Relaxed structures from a DFT study of Ti on Si's site at the single Shockley stacking fault (4,2) on (0001) in SiC (P63mc)

They can include metastable forms and reference structures, such as a clean host or a free molecule. Learned potentials proposed many of the starting structures, and made any amorphous part.

A guest at one site (C144Si143Ti), relaxed in r2SCAN:
288
Lattice="9.2357 -5.3322 0 0 10.6644 0 -1.5393 -0.8887 30.214" pbc="T T T"
Si 4.618 -2.666 0.003
Si 7.697 -2.667 0.003
Si 0.001 0 0.003
Si 3.079 0 0.003
Si 6.157 0 0.003
Si 1.54 2.666 0.003
Si 4.618 2.666 0.003
Si 7.697 2.666 0.003
Si 0 5.332 0.003
Si 3.079 5.332 0.003
Si 6.158 5.332 0.003
Si 1.54 7.998 0.003
C 4.618 -2.667 1.896
C 7.697 -2.667 1.896
C 0 0 1.896
C 3.079 0 1.896
C 6.157 0 1.896
C 1.54 2.666 1.896
C 4.618 2.666 1.896
C 7.697 2.666 1.896
C 0 5.332 1.896
C 3.079 5.332 1.896
C 6.158 5.332 1.896
C 1.54 7.998 1.896
Si 6.158 -3.555 2.521
Si 1.54 -0.889 2.52
Si 4.618 -0.889 2.521
Si 7.697 -0.889 2.521
Si 0 1.777 2.52
Si 3.079 1.777 2.52
Si 6.158 1.777 2.521
Si 1.54 4.443 2.521
Si 4.618 4.443 2.521
Si 7.697 4.443 2.521
Si 0.001 7.109 2.521
Si 3.079 7.109 2.521
C 6.158 -3.555 4.408
C 1.54 -0.889 4.408
C 4.618 -0.889 4.408
C 7.697 -0.889 4.408
C 0 1.777 4.408
C 3.079 1.777 4.408
C 6.158 1.777 4.408
C 1.54 4.443 4.408
C 4.618 4.443 4.408
C 7.697 4.443 4.408
C 0 7.109 4.408
C 3.079 7.109 4.408
Si 7.697 -4.444 5.034
Si 3.079 -1.778 5.034
Si 6.158 -1.778 5.034
Si 1.54 0.888 5.034
Si 4.618 0.888 5.034
Si 7.697 0.888 5.034
Si 0 3.554 5.034
Si 3.079 3.554 5.034
Si 6.158 3.554 5.034
Si 1.54 6.22 5.034
Si 4.618 6.22 5.034
Si 0.001 8.886 5.034
C 7.697 -4.444 6.922
C 3.079 -1.778 6.922
C 6.158 -1.778 6.922
C 1.54 0.888 6.922
C 4.618 0.888 6.922
C 7.697 0.888 6.922
C 0 3.554 6.922
C 3.079 3.554 6.922
C 6.158 3.554 6.922
C 1.54 6.22 6.922
C 4.618 6.22 6.922
C 0 8.886 6.922
Si 4.618 -2.667 7.553
Si 7.697 -2.667 7.553
Si 0 -0.001 7.553
Si 3.079 -0.001 7.553
Si 6.158 -0.001 7.553
Si 1.54 2.665 7.553
Si 4.618 2.665 7.553
Si 7.697 2.666 7.553
Si 0 5.331 7.553
Si 3.079 5.332 7.553
Si 6.158 5.332 7.553
Si 1.54 7.998 7.553
C 4.618 -2.667 9.446
C 7.697 -2.667 9.446
C 0 -0.001 9.446
C 3.079 -0.001 9.446
C 6.158 -0.001 9.446
C 1.54 2.665 9.446
C 4.619 2.665 9.446
C 7.697 2.666 9.446
C 0 5.331 9.446
C 3.079 5.331 9.446
C 6.158 5.331 9.446
C 1.54 7.998 9.446
Si 7.697 -4.444 10.071
Si 3.079 -1.778 10.071
Si 6.158 -1.778 10.07
Si 1.54 0.888 10.071
Si 4.618 0.888 10.07
Si 7.697 0.888 10.07
Si 0 3.554 10.071
Si 3.079 3.554 10.07
Si 6.158 3.554 10.071
Si 1.54 6.22 10.07
Si 4.618 6.22 10.07
Si 0 8.886 10.071
C 7.697 -4.444 11.959
C 3.078 -1.778 11.959
C 6.158 -1.778 11.957
C 1.54 0.888 11.959
C 4.618 0.888 11.957
C 7.697 0.888 11.957
C 0 3.553 11.959
C 3.079 3.554 11.957
C 6.158 3.554 11.959
C 1.54 6.22 11.957
C 4.619 6.22 11.957
C 0 8.886 11.959
Si 6.157 -3.556 12.584
Si 1.539 -0.889 12.587
Si 4.619 -0.89 12.584
Si 7.697 -0.889 12.584
Si 0 1.776 12.587
Si 3.079 1.777 12.584
Si 6.157 1.776 12.584
Si 1.54 4.443 12.584
Si 4.618 4.442 12.584
Si 7.698 4.443 12.587
Si 0 7.109 12.584
Si 3.08 7.108 12.584
C 6.158 -3.556 14.472
C 1.539 -0.889 14.477
C 4.62 -0.891 14.471
C 7.697 -0.888 14.471
C 0 1.776 14.477
C 3.079 1.777 14.472
C 6.156 1.776 14.471
C 1.54 4.445 14.471
C 4.617 4.441 14.471
C 7.698 4.443 14.477
C 0 7.109 14.472
C 3.081 7.108 14.471
Si 4.619 -2.667 15.1
Si 7.696 -2.663 15.097
Si 0 -0.001 15.109
Si 3.082 -0.002 15.097
Si 6.158 -0.001 15.099
Si 1.54 2.669 15.097
Si 4.618 2.665 15.1
Si 7.694 2.663 15.097
Si 0 5.332 15.1
Si 3.079 5.331 15.099
Si 6.154 5.33 15.097
Si 1.542 7.995 15.097
C 4.619 -2.667 16.989
C 7.696 -2.659 16.981
C 0.001 -0.001 17.015
C 3.086 -0.004 16.981
C 6.158 -0.001 16.986
C 1.541 2.673 16.981
C 4.618 2.665 16.989
C 7.691 2.66 16.981
C 0.001 5.332 16.989
C 3.079 5.331 16.986
C 6.15 5.329 16.981
C 1.546 7.993 16.981
Si 7.674 -4.431 17.609
Si 3.08 -1.779 17.619
Si 6.156 -1.775 17.622
Si 1.563 0.901 17.609
Si 4.622 0.888 17.622
Si 7.695 0.884 17.622
Si 0 3.555 17.619
Si 3.081 3.558 17.622
Si 6.157 3.554 17.619
Si 1.542 6.217 17.622
Si 4.614 6.22 17.622
Si 0 8.86 17.609
C 7.587 -4.381 19.474
C 3.079 -1.778 19.514
C 6.146 -1.763 19.517
C 4.637 0.891 19.517
C 7.69 0.871 19.517
C 1.649 0.951 19.474
C 0 3.554 19.514
C 3.091 3.569 19.517
C 6.158 3.554 19.514
C 1.547 6.203 19.517
C 4.6 6.223 19.517
C 0.001 8.76 19.474
Si 4.617 -2.666 20.141
Si 7.683 -2.647 20.142
Ti 0.001 -0.001 20.089
Si 3.104 0.002 20.142
Si 6.158 -0.001 20.146
Si 7.687 2.643 20.142
Si 1.554 2.686 20.142
Si 4.619 2.666 20.141
Si 0.001 5.33 20.141
Si 3.079 5.332 20.146
Si 6.133 5.334 20.142
Si 1.55 7.975 20.142
C 4.618 -2.667 22.031
C 7.695 -2.663 22.031
C 3.083 -0.001 22.031
C 6.158 0 22.033
C 1.541 2.669 22.031
C 4.618 2.666 22.031
C 7.695 2.663 22.031
C 0.001 5.332 22.031
C 3.079 5.332 22.033
C 6.154 5.331 22.031
C 1.542 7.995 22.031
C 0.001 0 22.11
Si 6.157 -3.555 22.664
Si 1.546 -0.893 22.671
Si 4.62 -0.89 22.666
Si 7.696 -0.887 22.666
Si 0 1.784 22.671
Si 3.079 1.777 22.664
Si 6.156 1.775 22.666
Si 1.54 4.445 22.666
Si 4.616 4.442 22.666
Si 7.69 4.439 22.671
Si 0.001 7.109 22.664
Si 3.081 7.108 22.666
C 6.158 -3.556 24.558
C 1.547 -0.893 24.566
C 4.62 -0.89 24.559
C 7.697 -0.888 24.559
C 0 1.785 24.566
C 3.078 1.776 24.558
C 6.156 1.776 24.559
C 1.54 4.445 24.559
C 4.617 4.442 24.559
C 7.69 4.439 24.566
C 0 7.11 24.558
C 3.08 7.108 24.559
Si 4.619 -2.667 25.184
Si 7.696 -2.664 25.186
Si 0 0 25.178
Si 3.081 -0.001 25.186
Si 6.158 0 25.184
Si 1.54 2.668 25.186
Si 4.617 2.665 25.184
Si 7.695 2.664 25.186
Si 0 5.333 25.184
Si 3.079 5.332 25.184
Si 6.155 5.331 25.186
Si 1.541 7.996 25.186
C 4.618 -2.666 27.072
C 7.696 -2.666 27.073
C 0 0 27.069
C 3.08 0 27.073
C 6.158 0 27.072
C 1.541 2.666 27.073
C 4.618 2.666 27.072
C 7.697 2.664 27.073
C 0 5.332 27.072
C 3.079 5.332 27.072
C 6.156 5.332 27.073
C 1.54 7.997 27.073
Si 7.697 -4.444 27.697
Si 3.079 -1.778 27.698
Si 6.157 -1.778 27.699
Si 1.54 0.888 27.697
Si 4.619 0.889 27.699
Si 7.697 0.888 27.699
Si 0 3.554 27.698
Si 3.08 3.555 27.699
Si 6.158 3.554 27.698
Si 1.54 6.22 27.699
Si 4.618 6.221 27.699
Si 0 8.887 27.697
C 7.697 -4.444 29.585
C 3.079 -1.778 29.586
C 6.157 -1.778 29.586
C 1.54 0.888 29.585
C 4.619 0.888 29.586
C 7.697 0.888 29.586
C 0 3.554 29.586
C 3.079 3.555 29.586
C 6.158 3.554 29.586
C 1.54 6.22 29.586
C 4.618 6.221 29.586
C 0 8.887 29.585

A guest at one site (C144Si143Ti), relaxed in r2SCAN:
288
Lattice="9.2357 -5.3322 0 0 10.6644 0 -1.5393 -0.8887 30.214" pbc="T T T"
Si 7.692 -2.666 -0.001
Si 9.234 0.003 -0.001
Si 7.7 2.666 -0.001
Si 6.159 5.335 -0.001
Si 1.537 7.994 -0.001
Si 4.62 7.994 -0.001
C 4.625 -2.684 1.894
C 7.678 -2.664 1.894
C 3.078 -0.127 1.852
C 0 0 1.891
C 6.157 0 1.891
C 1.43 2.729 1.852
C 4.727 2.729 1.852
C 7.715 2.669 1.894
C -0.012 5.347 1.894
C 3.078 5.331 1.891
C 6.168 5.346 1.894
C 1.532 7.981 1.894
Si 6.157 -3.555 2.524
Si 1.529 -0.911 2.52
Si 4.628 -0.911 2.52
Si 7.695 -0.888 2.519
Si -0.025 1.779 2.52
Ti 3.078 1.777 2.465
Si 6.181 1.779 2.52
Si 7.697 4.444 2.519
Si 1.525 4.463 2.52
Si 4.632 4.463 2.52
Si 0 7.109 2.524
Si 3.078 7.108 2.519
C 6.157 -3.555 4.413
C 1.537 -0.892 4.409
C 4.62 -0.892 4.409
C 7.696 -0.889 4.409
C -0.004 1.777 4.409
C 6.16 1.777 4.409
C 1.538 4.447 4.409
C 4.619 4.447 4.409
C 7.696 4.443 4.409
C 0 7.109 4.413
C 3.078 7.109 4.409
C 3.078 1.777 4.487
Si 7.694 -4.445 5.039
Si 3.078 -1.778 5.036
Si 6.159 -1.779 5.039
Si 1.533 0.885 5.045
Si 4.624 0.885 5.045
Si 7.698 0.888 5.039
Si -0.001 3.555 5.036
Si 3.078 3.561 5.045
Si 6.157 3.555 5.036
Si 1.539 6.223 5.039
Si 4.618 6.223 5.039
Si -0.002 8.886 5.039
C 7.695 -4.445 6.927
C 3.078 -1.777 6.925
C 6.158 -1.778 6.927
C 1.532 0.885 6.934
C 4.625 0.885 6.934
C 7.697 0.887 6.927
C 0 3.554 6.925
C 3.078 3.563 6.934
C 6.156 3.554 6.925
C 1.54 6.222 6.927
C 4.617 6.222 6.927
C -0.002 8.887 6.927
Si 4.618 -2.665 7.558
Si 7.697 -2.667 7.558
Si -0.004 -0.002 7.562
Si 3.078 0 7.558
Si 6.16 -0.002 7.562
Si 1.539 2.666 7.558
Si 4.618 2.666 7.558
Si 7.696 2.665 7.558
Si 0.001 5.332 7.558
Si 3.078 5.336 7.562
Si 6.156 5.332 7.558
Si 1.539 7.999 7.558
C 4.618 -2.666 9.451
C 7.697 -2.667 9.451
C -0.002 -0.001 9.454
C 3.078 0 9.452
C 6.159 -0.001 9.454
C 1.539 2.666 9.451
C 4.618 2.666 9.451
C 7.696 2.665 9.451
C 0.001 5.332 9.451
C 3.078 5.334 9.454
C 6.156 5.332 9.451
C 1.539 7.999 9.451
Si 7.695 -4.444 10.077
Si 3.078 -1.777 10.076
Si 6.158 -1.778 10.077
Si 1.539 0.888 10.076
Si 4.618 0.888 10.076
Si 7.697 0.888 10.077
Si 0 3.555 10.076
Si 3.078 3.555 10.076
Si 6.157 3.555 10.076
Si 1.539 6.222 10.077
Si 4.618 6.222 10.077
Si -0.001 8.886 10.077
C 7.696 -4.444 11.964
C 3.078 -1.778 11.964
C 6.157 -1.778 11.964
C 1.539 0.889 11.964
C 4.618 0.889 11.964
C 7.697 0.889 11.964
C 0 3.555 11.964
C 3.078 3.555 11.964
C 6.157 3.555 11.964
C 1.539 6.221 11.964
C 4.618 6.221 11.964
C 0 8.886 11.964
Si 6.157 -3.555 12.591
Si 1.539 -0.889 12.59
Si 4.618 -0.889 12.59
Si 7.696 -0.889 12.591
Si 0 1.777 12.59
Si 3.078 1.777 12.59
Si 6.157 1.777 12.59
Si 1.539 4.443 12.59
Si 4.618 4.443 12.59
Si 7.696 4.443 12.591
Si 0 7.109 12.591
Si 3.078 7.11 12.591
C 6.157 -3.555 14.479
C 1.539 -0.889 14.479
C 4.618 -0.889 14.479
C 7.696 -0.889 14.479
C 0 1.777 14.479
C 3.078 1.777 14.479
C 6.157 1.777 14.479
C 1.539 4.443 14.479
C 4.618 4.443 14.479
C 7.696 4.443 14.479
C 0 7.109 14.479
C 3.078 7.11 14.479
Si 4.618 -2.666 15.105
Si 7.696 -2.666 15.105
Si 0 0 15.105
Si 3.078 0 15.105
Si 6.157 0 15.105
Si 1.539 2.666 15.104
Si 4.618 2.666 15.104
Si 7.696 2.666 15.105
Si 0 5.332 15.105
Si 3.078 5.332 15.105
Si 6.157 5.332 15.105
Si 1.539 7.998 15.105
C 4.618 -2.666 16.992
C 7.696 -2.666 16.992
C 0 0 16.992
C 3.079 0 16.992
C 6.157 0 16.992
C 1.539 2.666 16.992
C 4.618 2.666 16.992
C 7.696 2.666 16.992
C 0 5.332 16.992
C 3.079 5.332 16.992
C 6.157 5.332 16.992
C 1.539 7.998 16.992
Si 7.696 -4.444 17.623
Si 3.079 -1.778 17.623
Si 6.157 -1.778 17.623
Si 1.539 0.889 17.623
Si 4.618 0.888 17.623
Si 7.696 0.888 17.623
Si 0 3.555 17.623
Si 3.078 3.555 17.623
Si 6.157 3.555 17.623
Si 1.539 6.221 17.623
Si 4.618 6.221 17.623
Si 0 8.887 17.623
C 7.696 -4.444 19.516
C 3.079 -1.778 19.516
C 6.157 -1.778 19.516
C 1.539 0.888 19.516
C 4.618 0.888 19.516
C 7.696 0.888 19.516
C 0 3.555 19.516
C 3.078 3.555 19.516
C 6.157 3.554 19.516
C 1.539 6.221 19.516
C 4.618 6.221 19.516
C 0 8.887 19.516
Si 4.618 -2.666 20.14
Si 7.697 -2.666 20.14
Si 0 0 20.141
Si 3.079 0 20.141
Si 6.157 0 20.14
Si 1.539 2.666 20.141
Si 4.618 2.666 20.14
Si 7.696 2.666 20.14
Si 0 5.332 20.14
Si 3.078 5.332 20.14
Si 6.157 5.332 20.14
Si 1.539 7.998 20.14
C 4.618 -2.666 22.027
C 7.697 -2.667 22.027
C 0 0 22.028
C 3.078 0 22.028
C 6.157 0 22.027
C 1.539 2.666 22.028
C 4.618 2.666 22.027
C 7.696 2.666 22.027
C 0 5.332 22.027
C 3.078 5.332 22.027
C 6.157 5.332 22.027
C 1.539 7.998 22.027
Si 6.157 -3.555 22.658
Si 1.539 -0.889 22.659
Si 4.618 -0.889 22.659
Si 7.697 -0.889 22.658
Si 0 1.777 22.659
Si 3.078 1.777 22.659
Si 6.157 1.777 22.658
Si 1.539 4.443 22.659
Si 4.618 4.443 22.658
Si 7.697 4.443 22.659
Si 0 7.11 22.658
Si 3.079 7.11 22.658
C 6.157 -3.555 24.551
C 1.539 -0.889 24.553
C 4.617 -0.889 24.553
C 7.697 -0.889 24.551
C 0 1.777 24.553
C 3.078 1.777 24.553
C 6.157 1.777 24.551
C 1.539 4.443 24.553
C 4.617 4.443 24.551
C 7.697 4.444 24.553
C 0 7.11 24.551
C 3.079 7.11 24.551
Si 4.619 -2.667 25.176
Si 7.696 -2.666 25.176
Si 0.001 0 25.179
Si 3.078 0 25.179
Si 6.158 -0.001 25.176
Si 1.539 2.665 25.179
Si 4.618 2.666 25.176
Si 7.696 2.665 25.176
Si 0 5.333 25.176
Si 3.079 5.333 25.176
Si 6.157 5.331 25.176
Si 1.539 7.998 25.176
C 4.62 -2.667 27.062
C 7.697 -2.666 27.064
C 0.001 0 27.068
C 3.078 0 27.068
C 6.159 -0.002 27.062
C 1.539 2.665 27.068
C 4.618 2.666 27.064
C 7.695 2.665 27.062
C 0 5.334 27.062
C 3.078 5.334 27.062
C 6.156 5.331 27.062
C 1.539 7.998 27.064
Si 7.693 -4.445 27.688
Si 3.081 -1.78 27.688
Si 6.158 -1.778 27.691
Si 1.539 0.888 27.701
Si 4.621 0.887 27.688
Si 7.696 0.888 27.69
Si -0.001 3.558 27.688
Si 3.079 3.558 27.688
Si 6.156 3.554 27.692
Si 1.539 6.221 27.691
Si 4.618 6.221 27.69
Si -0.003 8.884 27.688
C 7.689 -4.447 29.572
C 3.085 -1.783 29.572
C 6.158 -1.778 29.58
C 1.539 0.888 29.606
C 4.625 0.886 29.572
C 7.696 0.888 29.577
C -0.001 3.562 29.572
C 3.08 3.562 29.572
C 6.156 3.554 29.58
C 1.539 6.221 29.58
C 4.618 6.221 29.577
C -0.006 8.882 29.572
Si 1.539 -0.915 30.201
Si 4.619 -0.889 30.21
Si -0.023 1.79 30.201
Si 3.101 1.79 30.201
Si 1.539 4.444 30.21
Si 7.696 4.443 30.21

A guest at one site (C144Si143Ti), relaxed in r2SCAN:
288
Lattice="9.2357 -5.3322 0 0 10.6644 0 -1.5393 -0.8887 30.214" pbc="T T T"
Si 4.62 -2.667 0.001
Si 7.69 -2.645 0
Ti 0.001 0 0.003
Si 3.1 -0.004 0
Si 6.158 0.001 0.001
Si 1.546 2.687 0
Si 4.617 2.666 0.001
Si 7.683 2.651 0
Si 0 5.335 0
Si 3.079 5.333 0.001
Si 6.137 5.328 0
Si 1.554 7.983 0
C 4.619 -2.666 1.896
C 7.697 -2.662 1.897
C 3.083 -0.001 1.897
C 6.158 0 1.897
C 1.54 2.67 1.897
C 4.618 2.666 1.896
C 7.694 2.664 1.897
C 0.001 5.333 1.896
C 3.079 5.333 1.897
C 6.154 5.331 1.897
C 1.543 7.997 1.897
C 0 0 1.999
Si 6.158 -3.554 2.521
Si 1.551 -0.895 2.539
Si 4.621 -0.89 2.524
Si 7.697 -0.885 2.524
Si 0.001 1.791 2.539
Si 3.079 1.778 2.521
Si 6.155 1.776 2.524
Si 1.54 4.447 2.524
Si 4.616 4.443 2.524
Si 7.685 4.437 2.539
Si 0.001 7.11 2.521
Si 3.082 7.109 2.524
C 6.158 -3.555 4.41
C 1.548 -0.893 4.425
C 4.62 -0.89 4.412
C 7.697 -0.886 4.412
C 0.001 1.787 4.425
C 3.078 1.777 4.41
C 6.156 1.777 4.412
C 1.539 4.446 4.412
C 4.617 4.443 4.412
C 7.689 4.439 4.425
C 0.001 7.111 4.41
C 3.081 7.109 4.412
Si 7.697 -4.443 5.042
Si 3.084 -1.78 5.045
Si 6.159 -1.777 5.038
Si 1.54 0.889 5.042
Si 4.618 0.888 5.039
Si 7.696 0.89 5.038
Si 0.001 3.561 5.045
Si 3.078 3.555 5.038
Si 6.153 3.552 5.045
Si 1.54 6.223 5.038
Si 4.619 6.22 5.039
Si 0.001 8.887 5.042
C 7.697 -4.443 6.929
C 3.082 -1.779 6.931
C 6.158 -1.777 6.926
C 1.54 0.889 6.929
C 4.618 0.889 6.926
C 7.697 0.89 6.926
C 0.001 3.558 6.931
C 3.078 3.555 6.926
C 6.155 3.554 6.931
C 1.54 6.222 6.926
C 4.619 6.221 6.926
C 0.001 8.887 6.929
Si 4.62 -2.667 7.56
Si 7.697 -2.665 7.559
Si 0.001 0 7.559
Si 3.08 0 7.559
Si 6.158 0 7.557
Si 1.54 2.667 7.559
Si 4.617 2.665 7.56
Si 7.696 2.666 7.559
Si 0.001 5.335 7.56
Si 3.079 5.333 7.557
Si 6.157 5.332 7.559
Si 1.541 7.999 7.559
C 4.619 -2.666 9.452
C 7.697 -2.666 9.452
C 0.001 0 9.451
C 3.079 0 9.452
C 6.158 0 9.451
C 1.54 2.667 9.452
C 4.617 2.666 9.452
C 7.697 2.666 9.452
C 0.001 5.334 9.452
C 3.079 5.333 9.451
C 6.158 5.332 9.452
C 1.54 7.999 9.452
Si 7.697 -4.443 10.076
Si 3.079 -1.777 10.076
Si 6.158 -1.777 10.076
Si 1.54 0.889 10.076
Si 4.618 0.889 10.076
Si 7.697 0.889 10.076
Si 0.001 3.556 10.076
Si 3.079 3.555 10.076
Si 6.157 3.555 10.076
Si 1.54 6.221 10.076
Si 4.618 6.221 10.076
Si 0.001 8.887 10.076
C 7.697 -4.443 11.963
C 3.079 -1.777 11.963
C 6.158 -1.777 11.963
C 1.54 0.889 11.963
C 4.618 0.889 11.963
C 7.697 0.889 11.963
C 0.001 3.555 11.963
C 3.079 3.555 11.963
C 6.157 3.555 11.963
C 1.54 6.221 11.963
C 4.618 6.221 11.963
C 0.001 8.887 11.963
Si 6.158 -3.554 12.59
Si 1.54 -0.888 12.589
Si 4.618 -0.888 12.59
Si 7.697 -0.888 12.59
Si 0 1.778 12.589
Si 3.079 1.778 12.59
Si 6.158 1.778 12.59
Si 1.54 4.444 12.59
Si 4.618 4.444 12.59
Si 7.697 4.444 12.59
Si 0 7.11 12.59
Si 3.079 7.11 12.59
C 6.158 -3.554 14.477
C 1.54 -0.888 14.477
C 4.618 -0.888 14.477
C 7.697 -0.888 14.477
C 0 1.778 14.477
C 3.079 1.778 14.477
C 6.158 1.778 14.477
C 1.54 4.444 14.477
C 4.618 4.444 14.477
C 7.697 4.444 14.477
C 0 7.11 14.477
C 3.079 7.11 14.477
Si 4.618 -2.666 15.103
Si 7.697 -2.666 15.103
Si 0 0 15.103
Si 3.079 0 15.103
Si 6.158 0 15.103
Si 1.54 2.667 15.103
Si 4.618 2.667 15.103
Si 7.697 2.667 15.103
Si 0 5.333 15.103
Si 3.079 5.333 15.103
Si 6.158 5.333 15.103
Si 1.54 7.999 15.103
C 4.618 -2.666 16.99
C 7.697 -2.666 16.99
C 0 0.001 16.99
C 3.079 0.001 16.99
C 6.157 0.001 16.99
C 1.54 2.667 16.99
C 4.618 2.667 16.99
C 7.697 2.667 16.99
C 0 5.333 16.99
C 3.079 5.333 16.99
C 6.157 5.333 16.99
C 1.54 7.999 16.99
Si 7.697 -4.443 17.621
Si 3.079 -1.777 17.621
Si 6.157 -1.777 17.621
Si 1.54 0.889 17.621
Si 4.618 0.889 17.621
Si 7.697 0.889 17.621
Si 0 3.555 17.621
Si 3.079 3.555 17.621
Si 6.157 3.555 17.621
Si 1.54 6.221 17.621
Si 4.618 6.221 17.621
Si 0 8.888 17.621
C 7.697 -4.443 19.514
C 3.079 -1.777 19.514
C 6.157 -1.777 19.514
C 1.539 0.889 19.514
C 4.618 0.889 19.514
C 7.697 0.889 19.514
C 0 3.556 19.514
C 3.079 3.555 19.514
C 6.157 3.555 19.514
C 1.54 6.222 19.514
C 4.618 6.221 19.514
C 0 8.888 19.514
Si 4.618 -2.665 20.138
Si 7.697 -2.665 20.138
Si 0 0.001 20.138
Si 3.079 0 20.138
Si 6.157 0.001 20.138
Si 1.539 2.667 20.138
Si 4.618 2.667 20.138
Si 7.697 2.667 20.138
Si 0.001 5.333 20.138
Si 3.079 5.333 20.138
Si 6.157 5.333 20.138
Si 1.54 7.999 20.138
C 4.619 -2.665 22.024
C 7.697 -2.665 22.025
C 0 0.001 22.025
C 3.079 0 22.024
C 6.157 0.001 22.024
C 1.539 2.667 22.024
C 4.617 2.666 22.025
C 7.697 2.667 22.025
C 0.001 5.333 22.024
C 3.079 5.332 22.024
C 6.157 5.333 22.025
C 1.54 7.999 22.025
Si 6.157 -3.554 22.656
Si 1.54 -0.888 22.656
Si 4.618 -0.888 22.657
Si 7.697 -0.886 22.655
Si 0 1.778 22.656
Si 3.077 1.777 22.655
Si 6.157 1.778 22.656
Si 1.54 4.444 22.657
Si 4.618 4.444 22.656
Si 7.697 4.444 22.657
Si 0 7.11 22.656
Si 3.08 7.109 22.655
C 6.158 -3.553 24.549
C 1.54 -0.889 24.549
C 7.697 -0.884 24.547
C 0 1.779 24.549
C 3.075 1.776 24.547
C 6.156 1.778 24.549
C 4.618 4.443 24.549
C 0.001 7.11 24.549
C 3.082 7.108 24.547
C 4.618 -0.888 24.551
C 1.54 4.444 24.551
C 7.697 4.444 24.55
Si 4.619 -2.666 25.175
Si 7.697 -2.66 25.168
Si 0.001 0.001 25.173
Si 3.078 0 25.176
Si 6.157 0.002 25.175
Si 1.538 2.666 25.175
Si 4.613 2.664 25.168
Si 7.697 2.666 25.173
Si 0 5.334 25.175
Si 3.08 5.332 25.175
Si 6.157 5.333 25.173
Si 1.544 7.996 25.168
C 4.621 -2.666 27.065
C 7.697 -2.654 27.05
C 0.001 0.001 27.063
C 3.077 -0.001 27.065
C 6.157 0.003 27.065
C 1.537 2.666 27.065
C 4.608 2.661 27.05
C 7.697 2.666 27.063
C 0.001 5.336 27.065
C 3.081 5.331 27.065
C 6.157 5.333 27.063
C 1.55 7.993 27.05
Si 7.697 -4.429 27.676
Si 3.082 -1.779 27.691
Si 6.158 -1.773 27.691
Si 1.539 0.889 27.693
Si 4.615 0.888 27.691
Si 7.697 0.89 27.693
Si 6.145 3.549 27.676
Si 0 3.559 27.691
Si 3.076 3.553 27.691
Si 1.543 6.22 27.691
Si 4.619 6.221 27.693
Si 0.012 8.881 27.676
C 7.697 -4.336 29.545
C 6.065 3.502 29.545
C 0.093 8.834 29.545
C 3.095 -1.78 29.582
C 6.153 -1.762 29.581
C 1.539 0.889 29.584
C 4.608 0.878 29.581
C 7.697 0.89 29.584
C 0.005 3.57 29.581
C 3.064 3.552 29.581
C 1.55 6.21 29.581
C 4.619 6.221 29.584
